Relaxed structures from a DFT study of Zr on Al's site at the antiphase boundary on (112) in NiAl (Pm-3m)

They can include metastable forms and reference structures, such as a clean host or a free molecule. Learned potentials proposed many of the starting structures, and made any amorphous part.

A guest at one site (Al83Ni84Zr), relaxed in r2SCAN:
168
Lattice="8.1003 0 0 0 9.9208 0 -2.0251 -2.4997 24.6949" pbc="T T T"
Al 2.025 0.829 0.502
Al 6.076 0.829 0.502
Ni 2.025 3.31 0.506
Ni 6.075 3.311 0.506
Al 2.025 5.789 0.504
Al 6.076 5.789 0.503
Ni 2.025 8.268 0.508
Ni 6.075 8.269 0.506
Ni 0 1.647 1.666
Ni 4.05 1.645 1.664
Al 0.001 4.129 1.669
Al 4.05 4.127 1.67
Ni 0.001 6.609 1.671
Ni 4.05 6.605 1.671
Al 0 9.088 1.667
Al 4.05 9.086 1.665
Ni 2.027 -0.014 2.832
Ni 6.073 -0.014 2.831
Al 2.025 2.467 2.831
Al 6.076 2.466 2.831
Ni 2.026 4.949 2.84
Ni 6.075 4.948 2.84
Al 2.025 7.425 2.834
Al 6.076 7.424 2.833
Al 0 0.808 3.992
Al 4.05 0.806 3.993
Ni 0 3.284 3.994
Ni 4.051 3.278 3.997
Al 0 5.764 4.005
Al 4.051 5.762 4.003
Ni 0 8.242 3.992
Ni 4.051 8.243 3.99
Ni 2.029 1.628 5.161
Ni 6.072 1.628 5.161
Al 2.025 4.107 5.166
Al 6.076 4.107 5.167
Ni 2.028 6.585 5.169
Ni 6.073 6.586 5.169
Al 2.024 9.068 5.154
Al 6.077 9.068 5.153
Ni 0 -0.026 6.306
Ni 4.051 -0.028 6.316
Al 0 2.452 6.328
Al 4.051 2.451 6.338
Ni 0 4.926 6.341
Ni 4.051 4.932 6.338
Al 0 7.403 6.335
Al 4.05 7.402 6.329
Al 2.025 0.799 7.485
Al 6.075 0.799 7.485
Ni 2.033 3.278 7.492
Ni 6.068 3.279 7.493
Al 2.025 5.752 7.501
Al 6.075 5.753 7.502
Ni 2.035 8.23 7.463
Ni 6.065 8.231 7.463
Al 0 9.006 8.629
Al 4.05 9.017 8.642
Ni 0 1.593 8.667
Ni 4.051 1.609 8.694
Al 0 4.058 8.686
Al 4.051 4.068 8.692
Ni 0 6.537 8.706
Ni 4.05 6.556 8.701
Ni 2.064 -0.041 9.742
Ni 6.034 -0.039 9.744
Al 2.038 2.504 9.837
Al 6.064 2.506 9.838
Ni 2.029 4.956 9.793
Ni 6.07 4.959 9.794
Al 2.024 7.457 9.802
Al 6.076 7.459 9.804
Al 4.049 0.649 10.962
Al 0 5.585 10.974
Al 4.049 5.618 10.971
Zr 0.001 0.628 11.079
Ni 4.05 3.142 11.121
Ni 0.004 3.17 11.111
Ni 0.001 7.982 11.086
Ni 4.049 8.086 11.06
Ni 2.063 -0.65 12.311
Ni 6.036 -0.654 12.311
Ni 2.019 4.347 12.278
Ni 6.084 4.343 12.277
Al 2.115 1.886 12.444
Al 5.985 1.882 12.444
Al 2.024 6.798 12.39
Al 6.077 6.795 12.39
Al 4.051 4.955 13.549
Al 4.05 0.014 13.579
Ni 0 2.458 13.572
Al 0 4.941 13.553
Ni 0 7.481 13.562
Ni 4.051 7.482 13.556
Al -0.001 -0.03 13.709
Ni 4.051 2.535 13.65
Ni 2.04 0.894 14.694
Ni 6.058 0.893 14.695
Al 2.016 3.388 14.707
Al 6.085 3.387 14.708
Ni 2.03 5.855 14.653
Ni 6.071 5.853 14.654
Al 2.032 8.328 14.71
Al 6.068 8.327 14.711
Ni 0 -0.824 15.942
Ni 4.05 -0.788 15.894
Al 0 1.684 15.892
Al 4.05 1.694 15.901
Ni 0 4.152 15.881
Ni 4.05 4.174 15.889
Al 0 6.638 15.862
Al 4.05 6.654 15.861
Al 2.026 0.032 17.047
Al 6.074 0.031 17.047
Al 2.023 4.998 17.027
Al 6.077 4.997 17.027
Ni 2.023 7.466 17.045
Ni 6.077 7.466 17.046
Ni 2.021 2.513 17.051
Ni 6.078 2.511 17.052
Al 0 -1.64 18.23
Al 4.05 -1.629 18.211
Ni 0 0.847 18.218
Ni 4.05 0.856 18.211
Al 0 3.33 18.213
Al 4.05 3.338 18.211
Ni -0.001 5.803 18.203
Ni 4.05 5.816 18.188
Ni 2.027 -0.802 19.389
Ni 6.072 -0.803 19.388
Al 2.025 1.675 19.377
Al 6.075 1.675 19.377
Ni 2.023 4.16 19.375
Ni 6.077 4.16 19.375
Al 2.026 6.634 19.372
Al 6.074 6.633 19.373
Al 0 0.012 20.545
Al 4.05 0.016 20.543
Ni 0 2.491 20.539
Ni 4.05 2.497 20.535
Al 0 4.973 20.54
Al 4.05 4.978 20.534
Ni 0 7.45 20.546
Ni 4.05 7.455 20.537
Al 2.026 -1.649 21.708
Al 6.074 -1.65 21.708
Ni 2.024 0.832 21.708
Ni 6.076 0.831 21.707
Al 2.025 3.314 21.704
Al 6.075 3.313 21.703
Ni 2.024 5.794 21.705
Ni 6.076 5.793 21.704
Ni 0 -0.831 22.867
Ni 4.051 -0.828 22.868
Al -0.001 1.651 22.871
Al 4.051 1.652 22.869
Ni 0 4.129 22.866
Ni 4.051 4.131 22.864
Al 0 6.609 22.873
Al 4.05 6.611 22.87
Al 2.025 -0.01 24.035
Al 6.075 -0.01 24.035
Ni 2.025 2.468 24.033
Ni 6.075 2.47 24.034
Al 2.025 4.948 24.035
Al 6.075 4.949 24.034
Ni 2.026 7.43 24.034
Ni 6.075 7.431 24.033

A guest at one site (Al83Ni84Zr), relaxed in r2SCAN:
168
Lattice="8.1003 0 0 0 9.9208 0 -2.0251 -2.4997 24.6949" pbc="T T T"
Al 2.025 0.833 0.501
Al 6.075 0.832 0.502
Ni 2.025 3.313 0.503
Ni 6.075 3.313 0.502
Al 2.026 5.795 0.499
Al 6.075 5.794 0.5
Ni 2.025 8.277 0.506
Ni 6.075 8.273 0.505
Ni -0.001 1.657 1.668
Ni 4.051 1.656 1.669
Al 0 4.138 1.664
Al 4.05 4.137 1.665
Ni -0.002 6.619 1.668
Ni 4.052 6.619 1.669
Al 0 9.098 1.667
Al 4.051 9.097 1.668
Ni 2.025 0.002 2.834
Ni 6.076 0.003 2.838
Al 2.025 2.481 2.828
Al 6.075 2.48 2.831
Ni 2.025 4.963 2.831
Ni 6.075 4.958 2.834
Al 2.026 7.442 2.83
Al 6.075 7.44 2.836
Al 0.001 0.824 3.998
Al 4.049 0.823 3.999
Ni 0 3.299 3.992
Ni 4.05 3.299 3.992
Al -0.001 5.785 3.996
Al 4.051 5.784 3.996
Ni 0 8.261 3.999
Ni 4.05 8.26 4
Ni 2.025 1.654 5.155
Ni 6.076 1.651 5.163
Al 2.025 4.136 5.154
Al 6.075 4.132 5.163
Ni 2.025 6.618 5.16
Ni 6.075 6.61 5.176
Al 2.025 9.095 5.164
Al 6.075 9.087 5.163
Ni 0 -0.012 6.321
Ni 4.05 -0.012 6.322
Al 0.008 2.474 6.339
Al 4.043 2.473 6.339
Ni -0.003 4.964 6.32
Ni 4.054 4.963 6.32
Al -0.001 7.433 6.342
Al 4.051 7.433 6.342
Al 2.025 0.833 7.495
Al 6.074 0.804 7.483
Ni 2.025 3.343 7.491
Ni 6.076 3.29 7.474
Al 2.025 5.807 7.48
Al 6.075 5.777 7.518
Ni 2.025 8.273 7.488
Ni 6.075 8.252 7.496
Al 0.004 -0.849 8.679
Al 4.046 -0.849 8.679
Ni -0.036 1.632 8.69
Ni 4.084 1.633 8.69
Al -0.038 4.144 8.656
Al 4.088 4.143 8.657
Ni 0.003 6.617 8.715
Ni 4.047 6.616 8.715
Ni 2.024 0.023 9.799
Ni 6.075 -0.021 9.779
Al 6.075 2.498 9.802
Ni 6.076 4.959 9.842
Ni 2.025 5.134 9.77
Al 2.025 7.549 9.846
Al 6.076 7.475 9.82
Zr 2.025 2.595 9.976
Al -0.026 0.647 10.996
Al 4.075 0.646 10.995
Al 0.001 5.614 10.987
Al 4.05 5.613 10.986
Ni -0.024 8.08 11.107
Ni 4.077 8.078 11.105
Ni -0.156 3.159 11.188
Ni 4.206 3.157 11.188
Ni 2.027 -0.681 12.25
Ni 6.074 -0.611 12.268
Ni 2.026 4.25 12.277
Al 6.074 1.847 12.416
Ni 6.074 4.388 12.351
Al 2.026 6.759 12.385
Al 6.074 6.814 12.391
Al 2.028 1.726 12.551
Al -0.001 -0.065 13.559
Al 4.051 -0.062 13.56
Ni 0.003 2.462 13.6
Ni 4.049 2.467 13.603
Al 0.01 4.907 13.56
Al 4.04 4.91 13.561
Ni 0.007 7.41 13.567
Ni 4.043 7.414 13.568
Ni 2.025 0.814 14.728
Ni 6.076 0.855 14.662
Al 2.025 3.335 14.723
Al 6.076 3.354 14.702
Ni 2.024 5.803 14.657
Ni 6.076 5.828 14.665
Al 2.025 8.285 14.685
Al 6.075 8.309 14.682
Ni 0.008 -0.833 15.883
Ni 4.042 -0.833 15.883
Al -0.004 1.65 15.88
Al 4.054 1.65 15.88
Ni 0.003 4.132 15.891
Ni 4.047 4.133 15.892
Al 0.001 6.614 15.862
Al 4.05 6.614 15.861
Al 6.075 0.003 17.025
Ni 6.075 2.481 17.033
Al 2.025 4.962 17.032
Al 6.075 4.969 17.026
Ni 2.025 7.427 17.029
Ni 6.075 7.442 17.015
Al 2.025 -0.007 17.051
Ni 2.025 2.474 17.053
Al -0.001 -1.656 18.202
Al 4.051 -1.656 18.202
Ni -0.004 0.826 18.21
Ni 4.053 0.825 18.21
Al -0.002 3.306 18.208
Al 4.052 3.306 18.209
Ni 0.002 5.786 18.196
Ni 4.048 5.785 18.195
Ni 2.025 -0.825 19.381
Ni 6.075 -0.821 19.37
Al 2.025 1.651 19.375
Al 6.075 1.657 19.369
Ni 2.025 4.135 19.374
Ni 6.075 4.143 19.371
Al 2.025 6.614 19.366
Al 6.075 6.618 19.36
Al -0.002 -0.002 20.538
Al 4.052 -0.003 20.538
Ni -0.001 2.478 20.534
Ni 4.051 2.478 20.536
Al -0.001 4.96 20.533
Al 4.05 4.96 20.532
Ni 0 7.44 20.531
Ni 4.051 7.439 20.531
Al 2.025 -1.661 21.704
Al 6.075 -1.657 21.7
Ni 2.025 0.821 21.703
Ni 6.075 0.826 21.702
Al 2.024 3.301 21.701
Al 6.076 3.305 21.699
Ni 2.025 5.781 21.697
Ni 6.075 5.786 21.696
Ni 0 -0.836 22.863
Ni 4.051 -0.837 22.866
Al 0 1.645 22.868
Al 4.05 1.645 22.868
Ni 0 4.124 22.86
Ni 4.05 4.122 22.859
Al 0 6.605 22.866
Al 4.05 6.604 22.866
Al 2.024 -0.012 24.033
Al 6.076 -0.01 24.032
Ni 2.026 2.468 24.029
Ni 6.075 2.471 24.03
Al 2.025 4.949 24.03
Al 6.076 4.95 24.03
Ni 2.027 7.428 24.034
Ni 6.074 7.429 24.03

A guest at one site (Al83Ni84Zr), relaxed in r2SCAN:
168
Lattice="8.1003 0 0 0 9.9208 0 -2.0251 -2.4997 24.6949" pbc="T T T"
Al 2.025 0.827 0.494
Al 6.075 0.827 0.494
Ni 2.026 3.309 0.503
Ni 6.073 3.308 0.502
Al 2.025 5.786 0.5
Al 6.075 5.786 0.499
Ni 2.026 8.267 0.5
Ni 6.073 8.267 0.5
Ni 4.05 1.645 1.666
Ni 0 1.652 1.658
Al 0 4.13 1.666
Al 4.05 4.128 1.667
Ni 0 6.609 1.664
Ni 4.051 6.613 1.665
Al 0 9.091 1.657
Al 4.05 9.09 1.659
Ni 2.03 -0.008 2.828
Ni 6.07 -0.008 2.828
Al 2.025 2.473 2.829
Al 6.075 2.473 2.829
Ni 2.026 4.949 2.837
Ni 6.075 4.95 2.837
Al 2.023 7.43 2.829
Al 6.077 7.43 2.829
Al 0 0.826 3.977
Al 4.05 0.82 4.002
Ni 0 3.291 3.997
Ni 4.051 3.293 3.999
Al 0 5.775 4
Al 4.05 5.772 3.994
Ni 0 8.259 3.976
Ni 4.05 8.255 3.981
Ni 2.026 1.651 5.163
Ni 6.075 1.651 5.162
Al 2.025 4.123 5.168
Al 6.076 4.123 5.169
Ni 2.032 6.592 5.16
Ni 6.068 6.593 5.16
Al 2.024 9.086 5.16
Al 6.077 9.086 5.16
Ni 0 0.014 6.281
Ni 4.05 -0.015 6.324
Ni 0 4.943 6.342
Ni 4.051 4.952 6.336
Al 0 7.41 6.308
Al 4.049 7.414 6.315
Al 0 2.471 6.355
Al 4.051 2.47 6.354
Al 2.061 0.862 7.503
Al 6.039 0.862 7.503
Ni 2.029 3.334 7.503
Ni 6.071 3.334 7.503
Al 2.022 5.794 7.512
Al 6.078 5.793 7.513
Ni 2.084 8.255 7.472
Ni 6.015 8.253 7.472
Zr 0 -0.838 8.714
Al 4.05 -0.832 8.707
Al 0 4.12 8.699
Al 4.051 4.121 8.696
Ni 0 6.544 8.737
Ni 4.051 6.598 8.703
Ni 0 1.711 8.75
Ni 4.051 1.667 8.752
Al 2.027 2.566 9.848
Al 6.074 2.566 9.849
Ni 2.031 4.987 9.815
Ni 6.072 4.987 9.818
Ni 2.064 0.082 9.866
Ni 6.038 0.081 9.868
Al 2.081 7.479 9.868
Al 6.02 7.479 9.869
Al 4.05 0.707 11.033
Al 0.002 5.657 11.006
Al 4.05 5.66 10.993
Al 0.001 0.754 11.078
Ni 0 3.202 11.116
Ni 4.05 3.173 11.122
Ni 0.001 8.106 11.154
Ni 4.05 8.131 11.155
Ni 2.008 -0.618 12.287
Ni 6.093 -0.621 12.286
Ni 2.026 4.346 12.276
Ni 6.074 4.344 12.277
Al 2.052 1.857 12.412
Al 6.048 1.855 12.412
Al 2.027 6.803 12.424
Al 6.074 6.801 12.424
Al 0 4.891 13.547
Al 4.05 4.899 13.547
Al 0 -0.076 13.58
Al 4.05 -0.07 13.554
Ni 0 2.423 13.552
Ni 4.051 2.452 13.601
Ni 0 7.403 13.605
Ni 4.051 7.405 13.596
Ni 2.027 0.852 14.662
Ni 6.073 0.851 14.661
Al 2.02 3.343 14.687
Al 6.08 3.342 14.687
Ni 2.022 5.806 14.666
Ni 6.079 5.805 14.667
Al 2.026 8.302 14.698
Al 6.074 8.301 14.697
Ni 0 -0.837 15.896
Ni 4.05 -0.834 15.883
Al 0 1.648 15.86
Al 4.05 1.647 15.871
Ni 0 4.124 15.877
Ni 4.05 4.126 15.874
Al 0 6.604 15.875
Al 4.05 6.606 15.869
Al 2.026 0.001 17.025
Al 6.074 0.001 17.025
Ni 2.021 2.475 17.026
Ni 6.078 2.476 17.026
Al 2.025 4.959 17.025
Al 6.075 4.959 17.026
Ni 2.025 7.433 17.036
Ni 6.075 7.433 17.034
Al 0 -1.66 18.206
Al 4.05 -1.66 18.202
Ni 0 0.82 18.194
Ni 4.05 0.821 18.198
Al 0 3.301 18.199
Al 4.05 3.301 18.198
Ni 0 5.782 18.203
Ni 4.05 5.779 18.195
Ni 2.026 -0.827 19.369
Ni 6.075 -0.828 19.368
Al 2.025 1.65 19.361
Al 6.075 1.65 19.361
Ni 2.024 4.134 19.368
Ni 6.076 4.134 19.368
Al 2.026 6.609 19.365
Al 6.074 6.609 19.365
Al -0.001 -0.006 20.529
Al 4.05 -0.006 20.531
Ni 0 2.472 20.526
Ni 4.05 2.472 20.526
Al 0 4.953 20.533
Al 4.05 4.954 20.531
Ni 0 7.434 20.529
Ni 4.05 7.435 20.529
Al 2.025 -1.664 21.697
Al 6.075 -1.664 21.697
Ni 2.025 0.815 21.693
Ni 6.075 0.818 21.695
Al 2.025 3.294 21.697
Al 6.075 3.296 21.696
Ni 2.026 5.776 21.698
Ni 6.075 5.778 21.696
Ni 0.001 -0.842 22.856
Ni 4.05 -0.84 22.859
Al 0 1.638 22.862
Al 4.05 1.639 22.862
Ni 0.001 4.117 22.86
Ni 4.05 4.116 22.859
Al -0.001 6.599 22.862
Al 4.051 6.599 22.862
Al 2.024 -0.018 24.027
Al 6.076 -0.015 24.025
Ni 2.025 2.461 24.031
Ni 6.075 2.466 24.028
Al 2.025 4.941 24.027
Al 6.075 4.943 24.027
Ni 2.025 7.421 24.025
Ni 6.075 7.423 24.027

A guest at one site (Al83Ni84Zr), relaxed in r2SCAN:
168
Lattice="8.1003 0 0 0 9.9208 0 -2.0251 -2.4997 24.6949" pbc="T T T"
Zr 2.025 0.838 0.513
Al 6.075 0.837 0.508
Ni 6.075 3.336 0.537
Ni 2.025 3.384 0.518
Al 2.025 5.798 0.509
Al 6.075 5.798 0.509
Ni 2.024 8.213 0.512
Ni 6.075 8.261 0.49
Ni -0.058 1.693 1.728
Ni 4.11 1.694 1.727
Al 0.002 4.152 1.692
Al 4.048 4.153 1.692
Ni -0.004 6.614 1.686
Ni 4.055 6.615 1.685
Al -0.04 9.08 1.708
Al 4.09 9.08 1.709
Ni 2.025 0 2.936
Ni 6.076 0.043 2.885
Al 2.026 2.531 2.907
Al 6.076 2.528 2.898
Ni 2.025 5.004 2.866
Ni 6.076 4.995 2.865
Al 2.026 7.465 2.863
Al 6.075 7.47 2.858
Al 0.002 0.855 4.049
Al 4.048 0.855 4.048
Ni -0.008 3.345 4.047
Ni 4.059 3.344 4.047
Al -0.001 5.818 4.036
Al 4.051 5.818 4.036
Ni -0.002 8.286 4.048
Ni 4.053 8.285 4.048
Ni 2.026 1.68 5.231
Ni 6.076 1.687 5.223
Al 2.025 4.168 5.205
Al 6.076 4.174 5.21
Ni 2.026 6.646 5.207
Ni 6.075 6.649 5.204
Al 2.026 9.116 5.235
Al 6.076 9.126 5.204
Ni -0.004 0.039 6.387
Ni 4.055 0.039 6.387
Al 0.003 2.514 6.386
Al 4.048 2.514 6.386
Ni 0 5.001 6.375
Ni 4.051 5.001 6.374
Al 0 7.47 6.387
Al 4.051 7.47 6.387
Al 6.076 0.866 7.548
Ni 2.026 3.347 7.527
Ni 6.075 3.345 7.526
Al 2.025 5.823 7.542
Al 6.075 5.827 7.539
Ni 2.026 8.302 7.537
Ni 6.076 8.314 7.526
Al 2.025 0.862 7.551
Al 0.001 -0.828 8.722
Al 4.05 -0.828 8.722
Ni -0.001 1.665 8.747
Ni 4.052 1.665 8.747
Al 0.001 4.134 8.715
Al 4.05 4.134 8.715
Ni 0 6.624 8.744
Ni 4.051 6.624 8.745
Ni 2.026 0.066 9.83
Ni 6.075 0.066 9.828
Ni 2.025 5.021 9.827
Ni 6.076 5.028 9.822
Al 2.026 2.576 9.852
Al 6.076 2.579 9.853
Al 2.025 7.535 9.857
Al 6.076 7.538 9.85
Al 0 0.679 10.999
Al 4.051 0.679 11
Al 0 5.639 10.998
Al 4.051 5.639 10.998
Ni 0.001 3.148 11.114
Ni 4.051 3.149 11.113
Ni -0.002 8.105 11.117
Ni 4.053 8.104 11.116
Ni 2.026 -0.66 12.266
Ni 6.075 -0.654 12.266
Ni 2.025 4.3 12.268
Ni 6.075 4.304 12.265
Al 2.024 1.808 12.385
Al 6.076 1.811 12.385
Al 2.025 6.767 12.388
Al 6.075 6.772 12.386
Al 0 -0.09 13.531
Al 4.05 -0.092 13.531
Al 0 4.87 13.531
Al 4.05 4.868 13.532
Ni 0 2.422 13.556
Ni 4.05 2.419 13.554
Ni 0 7.382 13.557
Ni 4.05 7.38 13.559
Ni 2.026 0.822 14.635
Ni 6.075 0.824 14.636
Ni 2.026 5.781 14.64
Ni 6.074 5.782 14.637
Al 2.025 3.313 14.666
Al 6.075 3.315 14.666
Al 2.024 8.274 14.666
Al 6.076 8.275 14.665
Al 0 1.625 15.838
Al 4.05 1.622 15.84
Al 0 6.584 15.84
Al 4.05 6.581 15.84
Ni 0 -0.859 15.854
Ni 4.05 -0.862 15.854
Ni 0 4.104 15.856
Ni 4.05 4.097 15.859
Al 2.025 -0.024 16.995
Al 6.075 -0.024 16.995
Ni 2.027 2.451 17.004
Ni 6.073 2.45 17.003
Al 2.025 4.935 17.002
Al 6.075 4.935 17.001
Ni 2.026 7.409 17.002
Ni 6.073 7.41 17.002
Al 0 -1.68 18.167
Al 4.05 -1.683 18.17
Ni -0.001 0.802 18.162
Ni 4.05 0.793 18.171
Al 0 3.279 18.177
Al 4.05 3.276 18.179
Ni -0.001 5.758 18.169
Ni 4.05 5.761 18.172
Ni 2.03 -0.849 19.337
Ni 6.07 -0.849 19.337
Al 2.025 1.63 19.335
Al 6.075 1.63 19.335
Ni 2.025 4.109 19.349
Ni 6.074 4.11 19.349
Al 2.023 6.586 19.336
Al 6.077 6.587 19.336
Al -0.001 -0.014 20.48
Al 4.05 -0.023 20.509
Ni -0.001 2.455 20.51
Ni 4.05 2.453 20.513
Al 0 4.935 20.508
Al 4.049 4.929 20.504
Ni -0.001 7.421 20.486
Ni 4.05 7.415 20.494
Al 2.023 -1.681 21.669
Al 6.077 -1.681 21.669
Ni 2.027 0.806 21.665
Ni 6.072 0.807 21.665
Al 2.025 3.277 21.682
Al 6.074 3.277 21.682
Ni 2.033 5.748 21.667
Ni 6.066 5.748 21.667
Ni 4.05 -0.87 22.829
Ni -0.001 -0.831 22.781
Ni 0 4.09 22.848
Ni 4.05 4.099 22.85
Al -0.001 6.563 22.81
Al 4.049 6.566 22.819
Al -0.001 1.627 22.854
Al 4.05 1.623 22.858
Al 2.065 0.014 24.006
Al 6.035 0.014 24.006
Ni 2.029 2.479 24.03
Ni 6.07 2.479 24.031
Al 2.022 4.943 24.023
Al 6.077 4.942 24.023
Ni 2.081 7.401 23.988
Ni 6.018 7.399 23.988

A guest at one site (Al83Ni84Zr), relaxed in r2SCAN:
168
Lattice="8.1003 0 0 0 9.9208 0 -2.0251 -2.4997 24.6949" pbc="T T T"
Al 1.985 0.814 0.539
Al 6.116 0.814 0.539
Al 2.028 5.806 0.522
Al 6.073 5.807 0.522
Ni 2.021 8.27 0.52
Ni 6.08 8.271 0.519
Ni 1.969 3.349 0.563
Ni 6.133 3.351 0.562
Ni 0 1.695 1.714
Al 0.001 4.182 1.729
Al 4.051 4.185 1.738
Ni 0 6.648 1.693
Ni 4.05 6.656 1.694
Al 0 9.124 1.688
Al 4.051 9.119 1.694
Ni 4.051 1.653 1.763
Ni 2.023 0.023 2.884
Ni 6.078 0.023 2.884
Al 2.028 2.508 2.878
Al 6.073 2.509 2.877
Ni 2.017 5.002 2.882
Ni 6.084 5.002 2.882
Al 2.025 7.472 2.864
Al 6.076 7.472 2.864
Al 0 0.852 4.039
Ni 0 3.33 4.048
Al 0.001 5.822 4.045
Al 4.05 5.816 4.04
Ni 0 8.293 4.028
Ni 4.051 8.291 4.031
Al 4.05 0.843 4.069
Ni 4.051 3.324 4.056
Ni 2.021 1.689 5.216
Ni 6.08 1.689 5.216
Al 2.027 4.17 5.206
Al 6.074 4.17 5.206
Ni 2.025 6.651 5.203
Ni 6.076 6.651 5.203
Al 2.025 9.126 5.208
Al 6.076 9.126 5.208
Ni 0 0.041 6.377
Ni 4.051 0.032 6.388
Al 0 2.51 6.387
Al 4.051 2.507 6.39
Ni 0 4.993 6.376
Ni 4.051 4.997 6.379
Al 0 7.472 6.377
Al 4.051 7.469 6.379
Al 2.025 0.862 7.544
Al 6.076 0.862 7.544
Ni 2.024 3.346 7.524
Ni 6.077 3.347 7.525
Al 2.025 5.824 7.537
Al 6.076 5.825 7.537
Ni 2.024 8.304 7.524
Ni 6.077 8.305 7.524
Al 0.001 -0.828 8.714
Al 4.05 -0.832 8.717
Ni 0 1.664 8.746
Ni 4.051 1.662 8.745
Al 0 4.132 8.715
Al 4.051 4.131 8.714
Ni 0 6.626 8.74
Ni 4.05 6.62 8.742
Ni 2.024 0.062 9.826
Ni 6.076 0.063 9.825
Al 2.026 2.575 9.849
Al 6.074 2.577 9.85
Ni 2.024 5.025 9.82
Ni 6.077 5.027 9.821
Al 2.025 7.535 9.85
Al 6.076 7.536 9.849
Al 0 0.676 10.995
Al 4.05 0.675 10.995
Al 0.001 5.638 10.994
Al 4.049 5.635 10.994
Ni 0.001 3.143 11.11
Ni 4.049 3.142 11.113
Ni 0.001 8.105 11.116
Ni 4.051 8.103 11.114
Ni 2.026 -0.661 12.264
Ni 6.074 -0.662 12.267
Ni 2.025 4.299 12.263
Ni 6.074 4.297 12.261
Al 2.025 1.806 12.382
Al 6.075 1.806 12.382
Al 2.026 6.766 12.383
Al 6.074 6.764 12.383
Al 0.001 -0.095 13.527
Al 4.049 -0.094 13.528
Al -0.001 4.866 13.527
Al 4.05 4.867 13.527
Ni -0.001 2.419 13.552
Ni 4.051 2.419 13.551
Ni -0.001 7.375 13.556
Ni 4.051 7.377 13.557
Ni 2.025 0.819 14.632
Ni 6.075 0.817 14.631
Ni 2.025 5.782 14.635
Ni 6.075 5.776 14.637
Al 2.025 3.313 14.659
Al 6.075 3.309 14.662
Al 2.025 8.271 14.663
Al 6.075 8.269 14.662
Al 0 1.619 15.833
Al 4.05 1.62 15.832
Al -0.001 6.577 15.84
Al 4.05 6.578 15.84
Ni -0.002 -0.866 15.852
Ni 4.051 -0.865 15.852
Ni -0.002 4.097 15.853
Ni 4.051 4.098 15.853
Al 2.025 -0.026 16.987
Al 6.075 -0.029 16.99
Ni 2.024 2.449 16.989
Ni 6.075 2.44 16.999
Al 2.025 4.933 16.998
Al 6.075 4.93 16.999
Ni 2.024 7.405 16.998
Ni 6.075 7.409 17.001
Al 0.001 -1.689 18.171
Al 4.048 -1.689 18.17
Ni -0.005 0.792 18.161
Ni 4.055 0.792 18.16
Al -0.001 3.276 18.169
Al 4.05 3.276 18.169
Ni -0.001 5.751 18.174
Ni 4.05 5.751 18.173
Ni 2.024 -0.843 19.32
Ni 6.075 -0.849 19.329
Al 2.025 1.638 19.308
Al 6.075 1.629 19.337
Ni 2.025 4.111 19.346
Ni 6.075 4.109 19.349
Al 2.025 6.586 19.337
Al 6.075 6.58 19.332
Al 0.002 -0.027 20.5
Al 4.047 -0.027 20.499
Ni -0.003 2.458 20.493
Ni 4.052 2.458 20.493
Al -0.001 4.93 20.513
Al 4.05 4.93 20.512
Ni -0.009 7.4 20.495
Ni 4.058 7.4 20.495
Al 2.025 -1.704 21.639
Al 6.075 -1.701 21.648
Ni 2.025 0.828 21.614
Ni 6.075 0.786 21.663
Al 2.025 3.283 21.683
Al 6.075 3.278 21.688
Ni 2.025 5.746 21.683
Ni 6.075 5.754 21.684
Ni -0.058 -0.87 22.815
Ni 4.107 -0.868 22.814
Al -0.04 1.667 22.838
Al 4.09 1.667 22.838
Ni -0.005 4.131 22.858
Ni 4.054 4.132 22.857
Al 0.002 6.595 22.855
Al 4.047 6.595 22.855
Zr 2.025 -0.009 24.036
Al 6.075 -0.009 24.036
Ni 2.025 2.537 24.038
Al 2.025 4.951 24.036
Al 6.075 4.951 24.036
Ni 2.025 7.366 24.034
Ni 6.075 7.415 24.012
Ni 6.075 2.488 24.06
